Relaxed structures from a DFT study of interstitial H at the 1/2⟨111⟩ screw dislocation in W (Im-3m)

They can include metastable forms and reference structures, such as a clean host or a free molecule. Learned potentials proposed many of the starting structures, and made any amorphous part.

The defect in the dipole's cell (HW693), relaxed in PBEsol with the first 492 atoms held:
694
Lattice="27.0911 -24.573 1.3645 27.0911 24.573 -1.3645 0 0 8.1959" pbc="T T T"
W 27.739 21.22 -1.048
W 14.846 12.286 -0.56
W 38.057 12.286 -0.622
W 18.725 10.058 -0.394
W 34.188 10.056 -0.444
W 18.725 14.513 -0.394
W 34.188 14.516 -0.444
W 18.73 5.598 -0.292
W 22.596 7.825 -0.271
W 30.321 7.82 -0.297
W 26.46 10.053 -0.285
W 22.595 12.285 -0.315
W 30.324 12.285 -0.341
W 26.46 14.517 -0.285
W 22.596 16.746 -0.27
W 30.321 16.75 -0.297
W 26.457 5.587 -0.202
W 26.457 18.983 -0.201
W 30.312 21.222 -0.164
W 18.73 1.13 -0.056
W 9.648 3.382 -0.082
W 22.593 3.359 -0.137
W 26.447 1.117 -0.048
W 26.448 23.455 -0.047
W 9.663 7.834 0.073
W 18.719 -3.354 0.215
W 14.889 -1.138 0.218
W 13.558 5.616 0.33
W 13.552 10.061 0.293
W 4.501 -1.111 0.377
W 50.966 -1.122 0.412
W 36.767 14.515 0.355
W 14.84 -5.6 0.491
W 8.349 1.134 0.536
W 17.436 7.83 0.506
W 17.432 12.285 0.46
W 32.9 12.285 0.502
W 32.897 16.749 0.546
W 4.494 3.365 0.618
W 21.306 10.056 0.584
W 29.036 10.053 0.603
W 25.172 12.285 0.616
W 21.306 14.514 0.584
W 29.035 14.518 0.603
W 13.577 1.143 0.677
W 17.444 3.369 0.681
W 21.307 5.595 0.679
W 29.031 5.586 0.688
W 25.172 7.822 0.658
W 25.172 16.748 0.659
W 29.031 18.985 0.689
W 10.966 -7.831 0.756
W 10.956 -3.378 0.835
W 25.167 3.355 0.781
W 25.166 21.217 0.783
W 21.302 1.125 0.865
W 8.365 5.604 0.854
W 7.092 -5.594 1.009
W 17.446 -1.116 1.026
W 25.157 -1.118 0.955
W 25.147 -18.984 1.107
W 25.147 -5.588 1.108
W 21.292 -3.351 1.072
W 12.257 3.415 1.137
W 12.257 7.837 1.137
W 32.874 -18.973 1.198
W 21.283 -16.751 1.203
W 29.008 -16.746 1.177
W 25.144 -14.517 1.191
W 21.28 -12.286 1.248
W 29.009 -12.286 1.222
W 25.144 -10.054 1.192
W 21.283 -7.821 1.204
W 29.009 -7.825 1.177
W 7.067 -1.116 1.246
W 32.879 -14.514 1.3
W 32.879 -10.059 1.301
W 17.422 -5.593 1.263
W 16.141 10.059 1.327
W 35.477 12.286 1.317
W 17.416 -14.516 1.35
W 17.416 -10.056 1.35
W 13.556 -3.378 1.437
W 3.211 1.126 1.408
W 16.149 5.603 1.419
W 35.476 16.746 1.351
W 13.547 -12.287 1.528
W 36.758 -12.287 1.467
W 13.547 -7.831 1.515
W 20.017 7.828 1.501
W 23.884 10.054 1.53
W 31.611 10.053 1.461
W 20.015 12.285 1.454
W 27.748 12.285 1.518
W 23.884 14.516 1.531
W 31.611 14.518 1.461
W 20.017 16.743 1.502
W 10.935 1.141 1.594
W 7.069 3.37 1.591
W 23.882 5.591 1.617
W 27.747 7.82 1.56
W 27.747 16.75 1.561
W 23.882 18.98 1.618
W 31.605 18.983 1.552
W 16.163 1.133 1.737
W 20.019 3.365 1.655
W 27.739 3.351 1.683
W 27.739 21.22 1.684
W 9.673 -5.6 1.781
W 23.876 1.121 1.778
W 27.728 -23.452 1.859
W 20.012 -1.111 1.896
W 27.729 -1.121 1.861
W 10.956 5.617 1.943
W 23.865 -21.221 1.955
W 27.721 -18.98 2.021
W 27.722 -5.591 2.021
W 23.865 -3.352 1.955
W 23.857 -16.751 2.078
W 31.587 -16.744 2.137
W 27.72 -14.516 2.108
W 23.856 -12.286 2.12
W 27.72 -10.055 2.108
W 23.857 -7.821 2.079
W 31.587 -7.828 2.138
W 19.999 -5.588 2.088
W 5.793 -3.355 2.058
W 16.145 -3.365 2.138
W 9.624 -1.138 2.056
W 38.057 12.286 2.11
W 19.993 -14.518 2.177
W 31.589 -12.286 2.185
W 19.993 -10.054 2.177
W 1.929 -1.114 2.218
W 14.85 7.834 2.201
W 14.846 12.286 2.172
W 35.463 -14.513 2.311
W 16.127 -12.286 2.321
W 16.128 -7.826 2.288
W 5.783 1.13 2.329
W 52.247 1.117 2.321
W 18.725 10.058 2.338
W 34.188 10.056 2.288
W 18.725 14.513 2.338
W 34.188 14.516 2.288
W 14.865 3.382 2.354
W 18.73 5.598 2.44
W 30.321 7.82 2.435
W 26.46 10.053 2.447
W 22.595 12.285 2.417
W 30.324 12.285 2.391
W 26.46 14.517 2.447
W 30.321 16.75 2.435
W 39.348 -12.287 2.501
W 12.256 -10.059 2.502
W 12.257 -5.603 2.502
W 12.258 -1.144 2.499
W 26.457 5.587 2.53
W 22.596 7.825 2.461
W 22.596 16.746 2.462
W 26.457 18.983 2.531
W 9.648 3.382 2.65
W 22.593 3.359 2.595
W 30.312 21.222 2.568
W 18.73 1.13 2.676
W 26.447 1.117 2.684
W 26.448 23.455 2.685
W 22.584 -1.114 2.787
W 9.663 7.834 2.805
W 26.437 -21.217 2.856
W 8.368 -3.366 2.867
W 18.719 -3.354 2.947
W 26.438 -3.355 2.857
W 22.573 -18.986 2.95
W 30.297 -18.976 2.959
W 26.432 -16.749 2.979
W 22.568 -14.518 3.035
W 26.432 -12.285 3.023
W 22.568 -10.053 3.035
W 26.432 -7.823 2.98
W 22.573 -5.587 2.95
W 14.889 -1.138 2.95
W 13.552 10.061 3.025
W 34.168 -16.743 3.132
W 30.298 -14.515 3.054
W 18.704 -12.286 3.137
W 30.298 -10.057 3.055
W 18.707 -7.823 3.093
W 4.501 -1.111 3.109
W 50.966 -1.122 3.144
W 13.558 5.616 3.062
W 36.767 14.515 3.087
W 34.172 -12.286 3.178
W 14.84 -5.6 3.223
W 17.436 7.83 3.238
W 17.432 12.285 3.192
W 32.9 12.285 3.234
W 38.052 -14.512 3.345
W 14.837 -10.058 3.283
W 8.349 1.134 3.268
W 21.306 10.056 3.316
W 29.036 10.053 3.335
W 25.172 12.285 3.348
W 21.306 14.514 3.316
W 29.035 14.518 3.335
W 32.897 16.749 3.278
W 13.577 1.143 3.409
W 4.494 3.365 3.35
W 17.444 3.369 3.413
W 21.307 5.595 3.411
W 29.031 5.586 3.42
W 25.172 7.822 3.39
W 25.172 16.748 3.391
W 29.031 18.985 3.421
W 10.966 -7.831 3.488
W 25.167 3.355 3.513
W 25.166 21.217 3.515
W 10.956 -3.378 3.567
W 21.302 1.125 3.597
W 8.365 5.604 3.586
W 7.092 -5.594 3.741
W 25.157 -1.118 3.687
W 29.011 -21.213 3.774
W 25.147 -18.984 3.839
W 25.147 -5.588 3.84
W 21.292 -3.351 3.804
W 17.446 -1.116 3.758
W 32.874 -18.973 3.93
W 21.283 -16.751 3.935
W 29.008 -16.746 3.909
W 25.144 -14.517 3.923
W 25.144 -10.054 3.924
W 21.283 -7.821 3.936
W 29.009 -7.825 3.909
W 12.257 3.415 3.869
W 12.257 7.837 3.869
W 32.879 -14.514 4.032
W 21.28 -12.286 3.98
W 29.009 -12.286 3.954
W 32.879 -10.059 4.033
W 17.422 -5.593 3.995
W 7.067 -1.116 3.978
W 35.477 12.286 4.049
W 17.416 -14.516 4.082
W 17.416 -10.056 4.082
W 3.211 1.126 4.14
W 16.141 10.059 4.059
W 35.476 16.746 4.083
W 36.758 -12.287 4.199
W 13.547 -7.831 4.247
W 13.556 -3.378 4.169
W 16.149 5.603 4.151
W 20.017 7.828 4.233
W 31.611 10.053 4.193
W 20.015 12.285 4.186
W 31.611 14.518 4.193
W 20.017 16.743 4.234
W 13.547 -12.287 4.26
W 10.935 1.141 4.326
W 7.069 3.37 4.323
W 23.882 5.591 4.349
W 27.747 7.82 4.292
W 23.884 10.054 4.262
W 27.748 12.285 4.25
W 23.884 14.516 4.263
W 27.747 16.75 4.293
W 31.605 18.983 4.283
W 20.019 3.365 4.387
W 27.739 3.351 4.415
W 23.882 18.98 4.35
W 27.739 21.22 4.416
W 9.673 -5.6 4.513
W 16.163 1.133 4.469
W 23.876 1.121 4.51
W 27.728 -23.452 4.591
W 20.012 -1.111 4.628
W 27.729 -1.121 4.593
W 23.865 -21.221 4.687
W 23.865 -3.352 4.687
W 10.956 5.617 4.675
W 27.721 -18.98 4.753
W 23.857 -16.751 4.81
W 27.72 -14.516 4.84
W 27.72 -10.055 4.84
W 23.857 -7.821 4.811
W 19.999 -5.588 4.82
W 27.722 -5.591 4.753
W 5.793 -3.355 4.79
W 9.624 -1.138 4.788
W 38.057 12.286 4.842
W 31.587 -16.744 4.869
W 19.993 -14.518 4.909
W 23.856 -12.286 4.852
W 31.589 -12.286 4.917
W 19.993 -10.054 4.909
W 31.587 -7.828 4.87
W 16.145 -3.365 4.87
W 14.85 7.834 4.933
W 14.846 12.286 4.904
W 35.463 -14.513 5.043
W 16.128 -7.827 5.02
W 1.929 -1.114 4.95
W 34.188 10.056 5.02
W 34.188 14.516 5.02
W 16.127 -12.286 5.053
W 5.783 1.13 5.061
W 52.247 1.117 5.053
W 14.865 3.382 5.086
W 18.725 10.058 5.07
W 22.595 12.285 5.149
W 30.324 12.285 5.123
W 18.725 14.513 5.07
W 39.348 -12.287 5.233
W 12.256 -10.059 5.234
W 12.257 -5.603 5.234
W 12.258 -1.144 5.231
W 18.73 5.598 5.172
W 22.596 7.825 5.193
W 30.321 7.82 5.167
W 26.46 10.053 5.179
W 26.46 14.517 5.179
W 22.596 16.746 5.194
W 30.321 16.75 5.167
W 22.593 3.359 5.327
W 26.457 5.587 5.262
W 26.457 18.983 5.263
W 30.312 21.222 5.3
W 18.73 1.13 5.408
W 26.447 1.117 5.416
W 9.648 3.382 5.382
W 26.448 23.455 5.417
W 22.584 -1.114 5.519
W 9.663 7.834 5.537
W 26.437 -21.217 5.588
W 8.368 -3.366 5.599
W 26.438 -3.355 5.589
W 22.573 -18.986 5.682
W 30.297 -18.976 5.691
W 26.432 -16.749 5.711
W 26.432 -7.823 5.712
W 22.573 -5.587 5.682
W 18.719 -3.354 5.679
W 14.889 -1.138 5.682
W 22.568 -14.518 5.767
W 30.298 -14.515 5.786
W 26.432 -12.285 5.755
W 22.568 -10.053 5.767
W 30.298 -10.057 5.786
W 18.707 -7.823 5.825
W 4.501 -1.111 5.841
W 13.558 5.616 5.794
W 13.552 10.061 5.757
W 36.767 14.515 5.819
W 34.168 -16.743 5.864
W 18.704 -12.286 5.869
W 34.172 -12.286 5.91
W 50.966 -1.122 5.876
W 17.432 12.285 5.924
W 14.837 -10.058 6.015
W 14.84 -5.6 5.955
W 8.349 1.134 6
W 17.436 7.83 5.97
W 21.306 10.056 6.048
W 32.9 12.285 5.966
W 21.306 14.514 6.048
W 32.897 16.749 6.01
W 38.052 -14.512 6.077
W 13.577 1.143 6.141
W 4.494 3.365 6.082
W 17.444 3.369 6.145
W 21.307 5.595 6.143
W 25.172 7.822 6.122
W 29.036 10.053 6.067
W 25.172 12.285 6.08
W 29.035 14.518 6.067
W 25.172 16.748 6.123
W 10.966 -7.831 6.22
W 25.167 3.355 6.245
W 29.031 5.586 6.152
W 29.031 18.985 6.153
W 25.166 21.217 6.247
W 10.956 -3.378 6.299
W 21.302 1.125 6.329
W 8.365 5.604 6.318
W 25.157 -1.118 6.419
W 29.011 -21.213 6.506
W 7.092 -5.594 6.473
W 21.292 -3.351 6.536
W 17.446 -1.116 6.49
W 25.147 -18.984 6.571
W 29.008 -16.746 6.641
W 29.009 -7.825 6.641
W 25.147 -5.588 6.572
W 12.257 3.415 6.601
W 12.257 7.837 6.601
W 32.874 -18.973 6.662
W 21.283 -16.751 6.667
W 25.144 -14.517 6.655
W 21.28 -12.286 6.712
W 29.009 -12.286 6.686
W 25.144 -10.054 6.655
W 21.283 -7.821 6.668
W 17.422 -5.593 6.727
W 7.067 -1.116 6.71
W 17.416 -14.516 6.814
W 32.879 -14.514 6.764
W 17.416 -10.056 6.814
W 32.879 -10.059 6.765
W 16.141 10.059 6.791
W 35.477 12.286 6.781
W 35.476 16.746 6.815
W 36.758 -12.287 6.931
W 13.556 -3.378 6.901
W 3.211 1.126 6.872
W 16.149 5.603 6.883
W 31.611 10.053 6.925
W 20.015 12.285 6.918
W 31.611 14.518 6.926
W 13.547 -12.287 6.992
W 13.547 -7.831 6.979
W 20.017 7.828 6.965
W 27.747 7.82 7.024
W 23.884 10.054 6.994
W 27.748 12.285 6.982
W 23.884 14.516 6.995
W 20.017 16.743 6.966
W 27.747 16.75 7.025
W 31.605 18.983 7.016
W 10.935 1.141 7.058
W 7.069 3.37 7.055
W 20.019 3.365 7.119
W 27.739 3.351 7.147
W 23.882 5.591 7.081
W 23.882 18.98 7.082
W 9.673 -5.6 7.245
W 16.163 1.133 7.201
W 23.876 1.121 7.242
W 27.728 -23.452 7.323
W 27.729 -1.121 7.325
W 23.865 -21.221 7.419
W 23.865 -3.352 7.419
W 20.012 -1.111 7.36
W 10.956 5.617 7.407
W 27.721 -18.98 7.485
W 23.857 -16.751 7.542
W 23.857 -7.821 7.543
W 27.722 -5.591 7.485
W 5.793 -3.355 7.522
W 9.624 -1.138 7.52
W 31.587 -16.744 7.601
W 19.993 -14.518 7.641
W 27.72 -14.516 7.572
W 23.856 -12.286 7.584
W 31.589 -12.286 7.649
W 19.993 -10.054 7.641
W 27.72 -10.055 7.572
W 31.587 -7.828 7.602
W 19.999 -5.588 7.552
W 16.145 -3.365 7.602
W 1.929 -1.114 7.682
W 14.85 7.834 7.665
W 35.463 -14.513 7.775
W 16.127 -12.286 7.785
W 16.128 -7.827 7.752
W 5.783 1.13 7.793
W 52.247 1.117 7.785
W 14.865 3.382 7.819
W 39.348 -12.287 7.966
W 12.256 -10.059 7.966
W 12.257 -5.603 7.966
W 12.258 -1.144 7.963
W 26.437 -21.217 8.32
W 8.368 -3.366 8.331
W 26.438 -3.355 8.321
W 22.584 -1.114 8.251
W 22.573 -18.986 8.414
W 30.297 -18.976 8.423
W 26.432 -16.749 8.443
W 26.432 -7.823 8.444
W 22.573 -5.587 8.414
W 22.568 -14.518 8.499
W 30.298 -14.515 8.518
W 26.432 -12.285 8.487
W 22.568 -10.053 8.499
W 30.298 -10.057 8.519
W 34.168 -16.743 8.596
W 18.704 -12.286 8.601
W 34.172 -12.286 8.642
W 18.707 -7.823 8.557
W 14.837 -10.058 8.748
W 38.052 -14.512 8.809
W 29.011 -21.213 9.238
W 30.311 3.351 -0.163
W 44.514 5.594 -0.104
W 40.65 3.377 0.07
W 34.158 -3.372 0.231
W 40.638 7.832 0.15
W 47.112 -3.367 0.288
W 37.989 -1.181 0.262
W 43.262 -1.135 0.368
W 36.763 5.602 0.42
W 36.767 10.058 0.356
W 47.105 1.111 0.529
W 32.897 7.823 0.547
W 38.052 -10.063 0.615
W 38.046 -5.62 0.579
W 36.692 1.137 0.706
W 32.882 3.354 0.696
W 47.091 5.589 0.722
W 21.308 18.975 0.679
W 41.941 -7.836 0.835
W 43.238 3.365 0.769
W 29.019 1.114 0.854
W 43.22 7.828 0.923
W 29.011 -3.359 1.045
W 41.96 -3.386 0.99
W 32.871 -1.132 0.967
W 45.822 -5.602 1.073
W 39.347 5.605 1.139
W 39.348 10.06 1.137
W 32.873 -5.6 1.202
W 49.684 -3.361 1.229
W 39.308 1.186 1.213
W 36.736 -3.391 1.292
W 45.825 -1.132 1.308
W 16.141 14.511 1.328
W 36.754 -7.836 1.44
W 49.676 1.114 1.421
W 35.476 7.828 1.352
W 35.454 3.369 1.508
W 41.974 1.138 1.575
W 45.812 3.354 1.58
W 31.604 5.589 1.553
W 40.643 -10.063 1.658
W 40.649 -5.618 1.696
W 31.59 1.111 1.747
W 44.527 -7.833 1.871
W 35.43 -1.138 1.915
W 41.932 5.602 1.855
W 41.929 10.058 1.919
W 31.584 -3.366 1.987
W 44.537 -3.372 2.045
W 40.675 -1.144 2.047
W 38.058 7.833 2.125
W 35.453 -5.609 2.225
W 48.394 -1.127 2.23
W 38.041 3.388 2.208
W 35.464 -10.061 2.312
W 44.538 1.116 2.389
W 48.384 3.351 2.437
W 34.18 5.594 2.38
W 39.348 -7.839 2.503
W 39.349 -3.415 2.503
W 34.155 1.115 2.62
W 30.312 3.351 2.569
W 44.514 5.594 2.628
W 43.241 -5.607 2.784
W 30.301 -1.126 2.776
W 40.651 3.389 2.808
W 40.638 7.833 2.882
W 30.296 -5.596 2.961
W 34.159 -3.372 2.963
W 47.112 -3.367 3.02
W 38.022 -1.146 2.975
W 18.708 -16.749 3.092
W 34.168 -7.832 3.135
W 43.257 -1.134 3.097
W 36.767 10.058 3.088
W 36.76 5.606 3.153
W 38.052 -10.062 3.347
W 38.046 -5.617 3.311
W 47.105 1.111 3.26
W 32.897 7.823 3.279
W 36.712 1.139 3.431
W 32.883 3.354 3.428
W 21.308 18.975 3.412
W 43.238 3.367 3.501
W 47.091 5.59 3.454
W 41.941 -7.836 3.566
W 29.019 1.113 3.586
W 41.958 -3.386 3.718
W 32.871 -1.131 3.7
W 43.22 7.828 3.654
W 45.823 -5.602 3.804
W 29.011 -3.359 3.777
W 32.872 -5.6 3.934
W 39.346 1.151 3.875
W 39.348 5.609 3.871
W 39.348 10.06 3.87
W 36.738 -3.386 4.022
W 49.684 -3.361 3.961
W 45.825 -1.132 4.039
W 35.476 7.827 4.085
W 16.141 14.511 4.06
W 36.754 -7.835 4.172
W 49.675 1.113 4.152
W 35.457 3.367 4.239
W 41.984 1.139 4.309
W 45.812 3.354 4.311
W 31.605 5.588 4.285
W 40.643 -10.063 4.39
W 40.65 -5.618 4.429
W 31.591 1.111 4.479
W 44.527 -7.832 4.603
W 35.439 -1.133 4.642
W 41.935 5.606 4.588
W 31.584 -3.366 4.718
W 41.929 10.058 4.651
W 44.537 -3.373 4.777
W 40.674 -1.146 4.764
W 38.044 3.39 4.934
W 38.057 7.833 4.858
W 35.464 -10.061 5.044
W 35.455 -5.605 4.956
W 48.394 -1.127 4.962
W 44.541 1.115 5.12
W 34.181 5.593 5.112
W 39.348 -7.839 5.235
W 39.346 -3.415 5.236
W 48.384 3.351 5.169
W 30.311 3.351 5.301
W 34.158 1.116 5.351
W 44.515 5.595 5.36
W 43.242 -5.61 5.514
W 30.301 -1.126 5.509
W 40.654 3.387 5.533
W 40.638 7.833 5.615
W 30.296 -5.596 5.693
W 34.158 -3.371 5.694
W 38.021 -1.144 5.692
W 18.708 -16.749 5.824
W 47.112 -3.367 5.752
W 43.266 -1.139 5.824
W 36.767 10.058 5.82
W 34.168 -7.832 5.867
W 36.763 5.602 5.885
W 38.046 -5.618 6.043
W 47.105 1.11 5.992
W 32.897 7.823 6.011
W 38.052 -10.063 6.079
W 21.308 18.975 6.144
W 36.723 1.138 6.164
W 32.884 3.354 6.16
W 43.242 3.368 6.232
W 47.091 5.59 6.186
W 41.941 -7.837 6.298
W 29.019 1.114 6.318
W 41.96 -3.391 6.448
W 32.871 -1.132 6.431
W 43.22 7.828 6.387
W 45.823 -5.602 6.536
W 29.011 -3.36 6.509
W 39.383 1.185 6.538
W 39.348 5.605 6.603
W 39.348 10.06 6.602
W 32.873 -5.6 6.665
W 49.685 -3.361 6.693
W 36.735 -3.386 6.75
W 45.825 -1.132 6.772
W 35.476 7.827 6.817
W 16.141 14.511 6.792
W 36.754 -7.835 6.903
W 49.676 1.114 6.885
W 42.003 1.137 7.033
W 35.457 3.365 6.971
W 45.814 3.355 7.043
W 31.605 5.588 7.017
W 40.643 -10.063 7.122
W 40.649 -5.62 7.161
W 31.591 1.111 7.21
W 44.527 -7.833 7.335
W 41.933 5.602 7.321
W 35.434 -1.134 7.371
W 41.929 10.058 7.383
W 31.584 -3.366 7.45
W 44.538 -3.372 7.509
W 40.707 -1.182 7.477
W 38.057 7.832 7.59
W 35.454 -5.606 7.688
W 48.395 -1.127 7.694
W 38.045 3.378 7.672
W 35.464 -10.061 7.776
W 34.182 5.593 7.843
W 44.543 1.115 7.854
W 48.384 3.351 7.902
W 39.348 -7.841 7.967
W 39.347 -3.421 7.967
H 39.35 -0.026 7.974
W 34.152 1.115 8.082
W 43.242 -5.607 8.247
W 30.301 -1.126 8.24
W 30.296 -5.596 8.425
W 18.708 -16.749 8.556
W 34.168 -7.832 8.599
